Relaxed structures from a DFT study of B substituting for Si at the (112)[1-10] symmetric tilt grain boundary in C11b MoSi2

They can include metastable forms and reference structures, such as a clean host or a free molecule. Learned potentials proposed many of the starting structures, and made any amorphous part.

A bicrystal and its third vector (BMo56Si111), relaxed in r2SCAN:
168
Lattice="9.056 0 0 4.528 9.0347 0 0 0 28.091" pbc="T T T"
Mo 1.132 0.518 0
Mo 5.66 0.519 0
Mo 5.66 5.036 0
Mo 10.188 5.035 0
Si 3.396 4.016 1.13
Si 7.924 4.016 1.13
Si 7.923 8.534 1.13
Si 12.453 8.534 1.13
Si 5.66 2.737 1.343
Si 10.188 2.736 1.343
Si 5.66 7.254 1.343
Si 10.188 7.254 1.342
Mo 3.395 1.694 2.199
Mo 7.924 1.694 2.199
Mo 3.396 6.212 2.199
Mo 7.924 6.212 2.199
Si 1.132 0.56 2.749
Si 5.66 0.56 2.744
Si 5.66 5.078 2.746
Si 10.188 5.077 2.746
Si 3.396 3.957 3.555
Si 7.924 3.957 3.555
Si 7.923 8.475 3.556
Si 12.452 8.475 3.556
Mo 5.66 2.822 4.086
Mo 10.188 2.82 4.091
Mo 5.66 7.339 4.09
Mo 10.188 7.339 4.088
Si 3.395 1.702 4.743
Si 7.924 1.702 4.743
Si 3.396 6.219 4.742
Si 7.924 6.219 4.742
Si 1.132 0.553 5.424
Si 5.66 0.552 5.408
Si 5.66 5.07 5.412
Si 10.188 5.068 5.41
Mo 3.394 3.952 6.085
Mo 7.925 3.952 6.085
Mo 7.922 8.472 6.086
Mo 12.453 8.472 6.086
Si 5.66 2.833 6.7
Si 10.188 2.831 6.709
Si 10.188 7.35 6.7
Si 5.66 7.353 6.705
Si 3.393 1.682 7.395
Si 7.926 1.682 7.395
Si 3.397 6.204 7.392
Si 7.922 6.204 7.392
Mo 1.132 0.563 8.037
Mo 5.66 0.563 8.001
Mo 5.66 5.08 8.004
Mo 10.188 5.079 8.006
Si 3.395 3.964 8.686
Si 7.924 3.964 8.686
Si 7.919 8.485 8.697
Si 12.456 8.485 8.697
Si 5.659 7.349 9.349
Si 10.187 7.331 9.343
Si 5.659 2.818 9.35
Si 10.187 2.792 9.374
Mo 3.394 1.694 10.008
Mo 7.925 1.694 10.008
Mo 3.395 6.214 9.994
Mo 7.924 6.214 9.994
Si 5.659 0.552 10.518
Si 5.66 5.106 10.543
Si 10.187 5.068 10.523
Si 1.131 0.57 10.686
Si 3.399 3.95 11.334
Si 7.92 3.95 11.334
Si 7.894 8.483 11.363
Si 12.48 8.483 11.363
Mo 5.659 2.812 11.873
Mo 10.187 2.831 11.943
Mo 5.659 7.311 11.936
Mo 10.187 7.335 11.871
Si 3.371 1.743 12.7
Si 7.947 1.743 12.7
Si 3.377 6.267 12.706
Si 7.941 6.267 12.706
Si 5.659 0.501 12.919
Si 5.659 5.005 12.924
Si 10.187 5.031 12.926
Si 1.131 1.201 14.045
Mo 3.382 3.987 14.045
Mo 7.935 3.987 14.045
B 5.659 8.156 14.045
Mo 7.884 8.453 14.045
Mo 12.489 8.453 14.045
Si 5.659 0.501 15.172
Si 5.659 5.005 15.167
Si 10.187 5.031 15.165
Si 3.371 1.743 15.39
Si 7.947 1.743 15.39
Si 3.377 6.267 15.384
Si 7.942 6.267 15.384
Mo 10.187 2.831 16.147
Mo 5.659 2.812 16.218
Mo 5.659 7.311 16.155
Mo 10.187 7.335 16.219
Si 7.894 8.483 16.728
Si 12.48 8.483 16.728
Si 3.399 3.95 16.757
Si 7.92 3.95 16.757
Si 1.131 0.57 17.404
Si 5.66 5.106 17.548
Si 5.66 0.552 17.572
Si 10.188 5.068 17.567
Mo 3.394 1.694 18.083
Mo 7.925 1.694 18.083
Mo 3.395 6.214 18.097
Mo 7.924 6.214 18.097
Si 5.66 2.818 18.741
Si 10.187 2.792 18.717
Si 5.66 7.349 18.742
Si 10.188 7.331 18.748
Si 3.395 3.964 19.405
Si 7.924 3.964 19.405
Si 7.919 8.485 19.394
Si 12.456 8.485 19.394
Mo 1.132 0.563 20.054
Mo 5.66 0.563 20.09
Mo 5.66 5.08 20.087
Mo 10.188 5.079 20.084
Si 3.393 1.682 20.695
Si 7.926 1.682 20.695
Si 3.397 6.204 20.698
Si 7.922 6.204 20.698
Si 5.66 2.833 21.391
Si 10.188 2.831 21.381
Si 10.188 7.35 21.391
Si 5.66 7.353 21.385
Mo 3.394 3.952 22.006
Mo 7.925 3.952 22.006
Mo 7.922 8.472 22.005
Mo 12.453 8.472 22.005
Si 1.132 0.553 22.667
Si 5.66 0.552 22.683
Si 5.66 5.07 22.679
Si 10.188 5.068 22.681
Si 3.395 1.702 23.348
Si 7.924 1.702 23.348
Si 3.396 6.219 23.349
Si 7.924 6.219 23.349
Mo 5.66 2.822 24.005
Mo 10.188 2.82 24
Mo 5.66 7.339 24.001
Mo 10.188 7.339 24.003
Si 3.396 3.957 24.536
Si 7.924 3.957 24.536
Si 7.923 8.475 24.535
Si 12.453 8.475 24.535
Si 1.132 0.561 25.342
Si 5.66 0.56 25.346
Si 5.66 5.078 25.345
Si 10.188 5.077 25.345
Mo 3.395 1.694 25.892
Mo 7.924 1.694 25.891
Mo 3.396 6.212 25.892
Mo 7.924 6.212 25.892
Si 5.66 2.737 26.748
Si 10.188 2.736 26.748
Si 5.66 7.254 26.748
Si 10.188 7.254 26.749
Si 3.396 4.016 26.961
Si 7.924 4.016 26.961
Si 7.923 8.534 26.961
Si 12.453 8.534 26.961
